Relaxed structures: I41/amd Sn(100) on Cmcm TiSi2(021)

9 cells of Sn(100) on 6 of TiSi2(021), with [001] along [31-2]; the film is strained by −0.4% and −3.2% in the plane and +1.3% along its normal. The learned potential PET-MAD placed the film on the substrate, for up to three pairs of terminations. DFT then relaxed up to 6 Å on each side of the interface, with the rest of the substrate held and the rest of the film rigid, and the same atoms of each slab alone.

The interface (Si96Sn72Ti48), relaxed in r2SCAN+rVV10:
216
Lattice="5.2836 7.6333 0 -15.8508 7.6333 0 0 0 35.84" pbc="T T F"
Si -3.524 2.652 6.567
Si -0.002 2.652 6.567
Si -12.33 10.286 6.567
Si -8.808 10.286 6.567
Si -5.285 10.286 6.567
Si -1.763 10.285 6.567
Si -10.567 6.154 6.925
Si -7.045 6.154 6.925
Si -3.522 6.154 6.925
Si 0 6.154 6.925
Si 3.522 6.154 6.925
Si -8.806 13.787 6.925
Ti -1.762 1.04 7.618
Ti -14.091 8.674 7.618
Ti -10.568 8.674 7.618
Ti -7.046 8.674 7.618
Ti -3.524 8.674 7.618
Ti -0.001 8.674 7.618
Ti -8.807 4.281 7.843
Ti -5.285 4.281 7.843
Ti -1.762 4.281 7.843
Ti 1.76 4.281 7.843
Ti -10.568 11.914 7.843
Ti -7.046 11.914 7.843
Si -12.328 6.868 8.444
Si -8.805 6.868 8.444
Si -5.283 6.868 8.444
Si -1.76 6.868 8.444
Si 1.762 6.868 8.444
Si -10.566 14.501 8.444
Si -3.523 2.443 8.874
Si -0.001 2.443 8.874
Si -12.329 10.077 8.874
Si -8.807 10.077 8.874
Si -5.285 10.077 8.874
Si -1.762 10.077 8.874
Si -7.047 4.677 9.67
Si -3.524 4.677 9.67
Si -0.002 4.677 9.67
Si -12.331 12.31 9.67
Si -8.808 12.31 9.67
Si -5.286 12.31 9.67
Si -14.088 7.742 10.071
Si -10.565 7.742 10.071
Si -7.043 7.742 10.071
Si -3.52 7.742 10.071
Si 0.002 7.742 10.071
Si 3.524 7.742 10.071
Ti -5.285 2.666 10.742
Ti -1.762 2.666 10.742
Ti 1.76 2.666 10.742
Ti -10.568 10.3 10.742
Ti -7.046 10.3 10.742
Ti -3.523 10.3 10.742
Ti -12.329 5.973 11.008
Ti -8.806 5.973 11.008
Ti -5.284 5.973 11.008
Ti -1.761 5.973 11.008
Ti 1.761 5.973 11.008
Ti -10.567 13.607 11.008
Si 0 0.902 11.628
Si -12.328 8.536 11.628
Si -8.806 8.536 11.628
Si -5.284 8.536 11.628
Si -1.761 8.536 11.628
Si 1.761 8.536 11.628
Si -7.045 4.025 11.994
Si -3.522 4.025 11.994
Si 0 4.025 11.994
Si -12.328 11.659 11.994
Si -8.806 11.659 11.994
Si -5.284 11.659 11.994
Si -10.567 6.251 12.834
Si -7.045 6.251 12.834
Si -3.522 6.251 12.834
Si 0 6.251 12.834
Si 3.522 6.251 12.834
Si -8.806 13.884 12.834
Si -1.758 1.746 13.224
Si -14.086 9.382 13.227
Si -10.571 9.382 13.223
Si -7.049 9.377 13.219
Si -3.523 9.378 13.215
Si 0 9.378 13.219
Ti -8.808 4.327 13.846
Ti -5.286 4.322 13.85
Ti -7.043 11.963 13.848
Ti -1.76 4.328 13.851
Ti 1.763 4.33 13.859
Ti -10.566 11.96 13.86
Ti -12.322 7.605 14.128
Ti -8.805 7.604 14.13
Ti -5.287 7.599 14.123
Ti -1.762 7.604 14.122
Ti 1.759 7.606 14.13
Ti -10.566 15.24 14.139
Si -3.521 2.562 14.79
Si 0.009 2.572 14.789
Si -12.325 10.195 14.803
Si -8.809 10.19 14.787
Si -5.285 10.19 14.773
Si -1.762 10.192 14.787
Si -10.562 5.678 15.165
Si -7.045 5.658 15.159
Si -3.526 5.652 15.165
Si 0.004 5.668 15.17
Si 3.524 5.669 15.173
Si -8.798 13.308 15.163
Si -14.065 7.881 15.989
Si -10.557 7.905 15.977
Si -7.04 7.86 15.992
Si -3.533 7.876 15.959
Si -0.016 7.893 15.97
Si 3.518 7.873 15.996
Si -5.286 3.395 16.419
Si -1.765 3.398 16.421
Si -10.56 11.046 16.447
Si -7.051 11.033 16.397
Si -3.529 11.032 16.406
Si 1.766 3.418 16.46
Ti -12.311 6.034 17.021
Ti -8.794 6.007 17.012
Ti -5.287 6.001 17.012
Ti -1.772 6.01 16.99
Ti 1.754 6.035 17.018
Ti -10.55 13.679 17.025
Ti 0.007 1.602 17.2
Ti -8.789 9.249 17.224
Ti -1.791 9.238 17.212
Ti 1.737 9.236 17.219
Ti -12.317 9.252 17.226
Ti -5.288 9.251 17.186
Si -7.065 4.202 17.876
Si -3.507 4.178 17.928
Si 0.007 4.203 17.93
Si -5.308 11.829 17.867
Si -12.299 11.865 17.933
Si -8.783 11.863 17.872
Si -10.507 7.52 18.305
Si -3.574 7.543 18.275
Si -14.064 7.561 18.329
Si -6.996 7.597 18.337
Si -0.007 7.576 18.308
Si 3.544 7.607 18.349
Sn -0.455 2.304 19.991
Sn -9.006 5.215 19.97
Sn -5.162 5.575 19.994
Sn -10.459 13.339 19.968
Sn -12.042 6.026 20.133
Sn 1.056 9.588 20.085
Sn -5.567 10.208 20.15
Sn 1.357 4.926 20.292
Sn -1.722 10.623 20.341
Sn -8.391 11.084 20.425
Sn -2.315 4.54 20.482
Sn -12.136 10.823 20.459
Sn -10.063 8.69 20.66
Sn -0.67 6.989 20.829
Sn -3.411 8.177 20.849
Sn 3.092 7.413 21.049
Sn -13.934 8.396 20.96
Sn -7.326 7.46 21.073
Sn -4.953 11.074 23.108
Sn -3.796 2.498 23.312
Sn 0.682 3.872 23.352
Sn -11.414 11.798 23.408
Sn -6.913 13.283 23.401
Sn -9.732 14.312 23.431
Sn -1.038 1.373 23.486
Sn -5.672 4.801 23.461
Sn -2.021 4.996 23.523
Sn -8.47 5.852 23.501
Sn -10.436 8.141 23.55
Sn -2.197 9.991 23.502
Sn -8.679 10.755 23.478
Sn -3.971 7.249 23.569
Sn -0.247 7.681 23.599
Sn 2.384 6.282 23.653
Sn -6.595 8.64 23.675
Sn -13.149 9.359 23.676
Sn -0.605 1.993 26.449
Sn -2.461 4.378 26.443
Sn 1.157 4.537 26.449
Sn -8.919 5.226 26.443
Sn -5.301 5.386 26.449
Sn -11.759 6.234 26.449
Sn -0.7 6.922 26.443
Sn 2.918 7.082 26.449
Sn -7.158 7.771 26.443
Sn -3.54 7.93 26.449
Sn -13.615 8.619 26.443
Sn -9.998 8.778 26.449
Sn 1.061 9.467 26.443
Sn -5.396 10.315 26.443
Sn -1.779 10.475 26.449
Sn -11.854 11.163 26.443
Sn -8.237 11.323 26.449
Sn -10.093 13.708 26.443
Sn -0.982 1.44 29.381
Sn -3.872 2.391 29.376
Sn 0.78 3.984 29.381
Sn -5.678 4.832 29.381
Sn -2.111 4.935 29.376
Sn -8.569 5.783 29.376
Sn 2.541 6.529 29.381
Sn -3.917 7.377 29.381
Sn -0.35 7.48 29.376
Sn -10.375 8.225 29.381
Sn -6.808 8.328 29.376
Sn -13.266 9.176 29.376
Sn -2.156 9.921 29.381
Sn -8.614 10.769 29.381
Sn -5.047 10.872 29.376
Sn -11.504 11.72 29.376
Sn -6.852 13.314 29.381
Sn -9.743 14.265 29.376

The strained slab of I41/amd Sn(100) alone (Sn72), relaxed in r2SCAN+rVV10:
72
Lattice="5.2836 7.6333 0 -15.8508 7.6333 0 0 0 22.4" pbc="T T F"
Sn -0.344 2.34 6.994
Sn -2.706 4.018 6.987
Sn -9.154 4.876 6.981
Sn 1.418 4.884 6.994
Sn -5.061 5.703 6.978
Sn -11.509 6.561 6.986
Sn -0.945 6.562 6.987
Sn -7.393 7.421 6.979
Sn 3.179 7.428 6.995
Sn -13.87 8.242 6.997
Sn -3.299 8.247 6.979
Sn -9.748 9.106 6.985
Sn 0.816 9.107 6.986
Sn -5.632 9.965 6.981
Sn -12.109 10.787 6.998
Sn -1.539 10.791 6.979
Sn -7.987 11.65 6.985
Sn -10.347 13.331 6.997
Sn -1.091 1.263 9.696
Sn -3.741 2.53 9.695
Sn 0.671 3.808 9.696
Sn -5.779 4.667 9.697
Sn -1.98 5.074 9.696
Sn -8.441 5.912 9.697
Sn 2.432 6.352 9.697
Sn -4.018 7.212 9.698
Sn -0.219 7.619 9.696
Sn -10.477 8.051 9.696
Sn -6.679 8.455 9.697
Sn -13.126 9.32 9.695
Sn -2.257 9.756 9.697
Sn -8.715 10.596 9.696
Sn -4.918 11.001 9.698
Sn -11.364 11.864 9.696
Sn -6.955 13.14 9.696
Sn -9.603 14.409 9.695
Sn -0.597 1.976 12.686
Sn -2.454 4.361 12.68
Sn 1.164 4.521 12.686
Sn -8.912 5.209 12.68
Sn -5.294 5.369 12.686
Sn -11.752 6.217 12.686
Sn -0.693 6.905 12.68
Sn 2.925 7.065 12.686
Sn -7.151 7.754 12.68
Sn -3.533 7.913 12.686
Sn -13.608 8.602 12.68
Sn -9.99 8.761 12.686
Sn 1.068 9.45 12.68
Sn -5.389 10.298 12.68
Sn -1.772 10.458 12.686
Sn -11.847 11.146 12.68
Sn -8.229 11.306 12.686
Sn -10.086 13.691 12.68
Sn -0.975 1.423 15.618
Sn -3.865 2.374 15.613
Sn 0.787 3.967 15.618
Sn -5.671 4.815 15.618
Sn -2.104 4.918 15.613
Sn -8.562 5.766 15.613
Sn 2.548 6.512 15.618
Sn -3.91 7.36 15.618
Sn -0.343 7.463 15.613
Sn -10.368 8.208 15.618
Sn -6.801 8.311 15.613
Sn -13.258 9.159 15.613
Sn -2.149 9.904 15.618
Sn -8.606 10.752 15.618
Sn -5.039 10.855 15.613
Sn -11.497 11.704 15.613
Sn -6.845 13.297 15.618
Sn -9.736 14.248 15.613
